Relaxed surfaces of MnCoB3 (Cmcm)

Miller indices refer to the conventional cell with roughly a = 2.9 Å, b = 17.5 Å, c = 3.0 Å. A slab's termination, or an adsorbate's site, needn't be the most stable one. Unless it was free, the lattice is the bulk crystal's, which may come from another functional.

A (010) slab (12 B, 4 Co and 4 Mn atoms), relaxed in RPBE:
20
Lattice="2.9997 0 0 0 5.9424 0 0 0 21.4846" pbc="T T F"
Co 2.25 0.02 7.194
Co 2.25 2.991 7.194
B 0.75 1.506 7.557
B 0.75 4.477 7.557
B 2.25 1.505 8.552
B 2.25 4.477 8.552
Mn 0.75 0.019 9.454
Mn 0.75 2.991 9.454
B 2.25 1.505 10.303
B 2.25 4.476 10.303
B 0.75 1.505 11.182
B 0.75 4.476 11.182
Mn 2.25 0.019 12.03
Mn 2.25 2.99 12.03
B 0.75 1.504 12.933
B 0.75 4.475 12.933
B 2.25 1.504 13.927
B 2.25 4.475 13.927
Co 0.75 0.018 14.291
Co 0.75 2.989 14.291

A (010) slab with Cl added as an adsorbate (36 B, 1 Cl, 12 Co and 12 Mn atoms, net moment 0.3 μB), relaxed in RPBE with the first 30 atoms held:
61
Lattice="2.9997 5.9424 0 -5.9994 5.9424 0 0 0 21.4846" pbc="T T F"
Co -0.75 2.991 5.944
Co -3.75 5.963 5.944
Co -0.75 5.963 5.944
Co 2.25 5.963 5.944
Co -3.75 8.934 5.944
Co -0.75 8.934 5.944
B 0.75 1.506 6.307
B -2.25 4.477 6.307
B 0.75 4.477 6.307
B -2.25 7.448 6.307
B 0.75 7.448 6.307
B -2.25 10.419 6.307
B -0.75 1.505 7.302
B -3.75 4.477 7.302
B -0.75 4.477 7.302
B 2.25 4.477 7.302
B -3.75 7.448 7.302
B -0.75 7.448 7.302
Mn -2.25 2.991 8.204
Mn 0.75 2.991 8.204
Mn -5.249 5.962 8.204
Mn -2.25 5.962 8.204
Mn 0.75 5.962 8.204
Mn -2.25 8.933 8.204
B -0.75 1.505 9.053
B -3.75 4.476 9.053
B -0.75 4.476 9.053
B 2.25 4.476 9.053
B -3.75 7.447 9.053
B -0.75 7.447 9.053
B 0.749 1.5 9.93
B -2.251 4.484 9.929
B 0.751 4.481 9.931
B -2.248 7.44 9.929
B 0.749 7.444 9.93
B -2.249 10.423 9.93
Mn -0.756 3.021 10.763
Mn -3.761 5.96 10.805
Mn -0.738 5.967 10.806
Mn 2.25 5.964 10.8
Mn -3.744 8.907 10.761
Mn -0.75 8.938 10.76
B -2.251 4.491 11.679
B 0.74 4.493 11.686
B -5.239 7.43 11.686
B -2.248 7.431 11.68
B 0.739 7.433 11.685
B -2.239 10.433 11.684
B -0.758 1.583 12.582
B -3.741 10.339 12.582
B -3.761 4.516 12.675
B -0.749 4.488 12.676
B -3.75 7.433 12.676
B -0.739 7.403 12.679
Co -2.296 3.007 13.018
Co 0.752 2.99 13.016
Co -2.205 8.915 13.018
Co -5.372 5.964 13.149
Co -2.252 5.96 13.052
Co 0.875 5.959 13.15
Cl 2.252 5.96 15.095

A (010) slab with Cl added as an adsorbate (36 B, 1 Cl, 12 Co and 12 Mn atoms, net moment 0.1 μB), relaxed in RPBE with the first 30 atoms held:
61
Lattice="2.9997 5.9424 0 -5.9994 5.9424 0 0 0 21.4846" pbc="T T F"
Co -0.75 2.991 5.944
Co -3.75 5.963 5.944
Co -0.75 5.963 5.944
Co 2.25 5.963 5.944
Co -3.75 8.934 5.944
Co -0.75 8.934 5.944
B 0.75 1.506 6.307
B -2.25 4.477 6.307
B 0.75 4.477 6.307
B -2.25 7.448 6.307
B 0.75 7.448 6.307
B -2.25 10.419 6.307
B -0.75 1.505 7.302
B -3.75 4.477 7.302
B -0.75 4.477 7.302
B 2.25 4.477 7.302
B -3.75 7.448 7.302
B -0.75 7.448 7.302
Mn -2.25 2.991 8.204
Mn 0.75 2.991 8.204
Mn -5.249 5.962 8.204
Mn -2.25 5.962 8.204
Mn 0.75 5.962 8.204
Mn -2.25 8.933 8.204
B -0.75 1.505 9.053
B -3.75 4.476 9.053
B -0.75 4.476 9.053
B 2.25 4.476 9.053
B -3.75 7.447 9.053
B -0.75 7.447 9.053
B 0.751 1.512 9.935
B -2.251 4.472 9.929
B 0.749 4.469 9.935
B 0.749 7.448 9.926
B -2.249 7.451 9.929
B -2.249 10.417 9.926
Mn -0.736 2.984 10.822
Mn -3.749 5.964 10.771
Mn -0.75 5.958 10.771
Mn 2.25 5.961 10.751
Mn -3.763 8.939 10.822
Mn -0.75 8.932 10.776
B 0.751 1.523 11.697
B -2.256 4.473 11.677
B 0.749 4.456 11.697
B -2.243 7.449 11.677
B 0.742 7.446 11.672
B -2.241 10.418 11.672
B -0.756 1.508 12.64
B -0.756 4.481 12.634
B 2.256 4.471 12.64
B -3.744 7.44 12.634
B -3.75 4.487 12.685
B -0.75 7.434 12.685
Co -2.292 2.982 13.034
Co -5.286 5.946 13.03
Co -2.25 5.96 13.024
Co 0.786 5.975 13.03
Co -2.207 8.939 13.034
Co 0.75 2.989 13.201
Cl 0.751 2.99 15.394

A (010) slab (36 B, 12 Co and 12 Mn atoms), relaxed in RPBE with the first 30 atoms held:
60
Lattice="2.9997 5.9424 0 -5.9994 5.9424 0 0 0 21.4846" pbc="T T F"
Co -0.75 2.991 5.944
Co -3.75 5.963 5.944
Co -0.75 5.963 5.944
Co 2.25 5.963 5.944
Co -3.75 8.934 5.944
Co -0.75 8.934 5.944
B 0.75 1.506 6.307
B -2.25 4.477 6.307
B 0.75 4.477 6.307
B -2.25 7.448 6.307
B 0.75 7.448 6.307
B -2.25 10.419 6.307
B -0.75 1.505 7.302
B -3.75 4.477 7.302
B -0.75 4.477 7.302
B 2.25 4.477 7.302
B -3.75 7.448 7.302
B -0.75 7.448 7.302
Mn -2.25 2.991 8.204
Mn 0.75 2.991 8.204
Mn -5.249 5.962 8.204
Mn -2.25 5.962 8.204
Mn 0.75 5.962 8.204
Mn -2.25 8.933 8.204
B -0.75 1.505 9.053
B -3.75 4.476 9.053
B -0.75 4.476 9.053
B 2.25 4.476 9.053
B -3.75 7.447 9.053
B -0.75 7.447 9.053
B 0.75 1.505 9.929
B -2.25 4.476 9.929
B 0.75 4.476 9.929
B -2.25 7.447 9.929
B 0.75 7.447 9.929
B -2.25 10.419 9.929
Mn -0.75 2.991 10.778
Mn -3.75 5.962 10.778
Mn -0.75 5.962 10.778
Mn 2.25 5.962 10.777
Mn -3.75 8.933 10.778
Mn -0.75 8.933 10.776
B 0.75 1.505 11.679
B -2.25 4.476 11.679
B 0.75 4.476 11.679
B -2.249 7.448 11.679
B 0.75 7.447 11.679
B -2.25 10.419 11.679
B -0.75 1.506 12.673
B -3.75 4.478 12.675
B -0.75 4.475 12.672
B 2.25 4.476 12.673
B -3.749 7.448 12.672
B -0.75 7.446 12.675
Co -2.254 2.99 13.034
Co 0.75 2.991 13.035
Co -5.249 5.961 13.034
Co -2.25 5.962 13.035
Co 0.75 5.962 13.034
Co -2.246 8.934 13.034
